Relaxed structures from a DFT study of SiB3 (Imma)

They can include metastable forms and reference structures, such as a clean host or a free molecule. Learned potentials proposed many of the starting structures, and made any amorphous part.

A crystal (SiB3), relaxed in rev-vdW-DF2:
{"group": "Imma", "cell": {"a": 8.369, "b": 12.572, "c": 6.206}, "sites": [["B", "8h", 0, 0.0692, 0.7714], ["B", "8h", 0, 0.0742, 0.2236], ["B", "16j", 0.1108, 0.1125, 0.9974], ["B", "16j", 0.1752, 0.0016, 0.1553], ["Si", "8h", 0, 0.1543, 0.4973], ["Si", "8i", 0.2306, 0.25, 0.937]]}
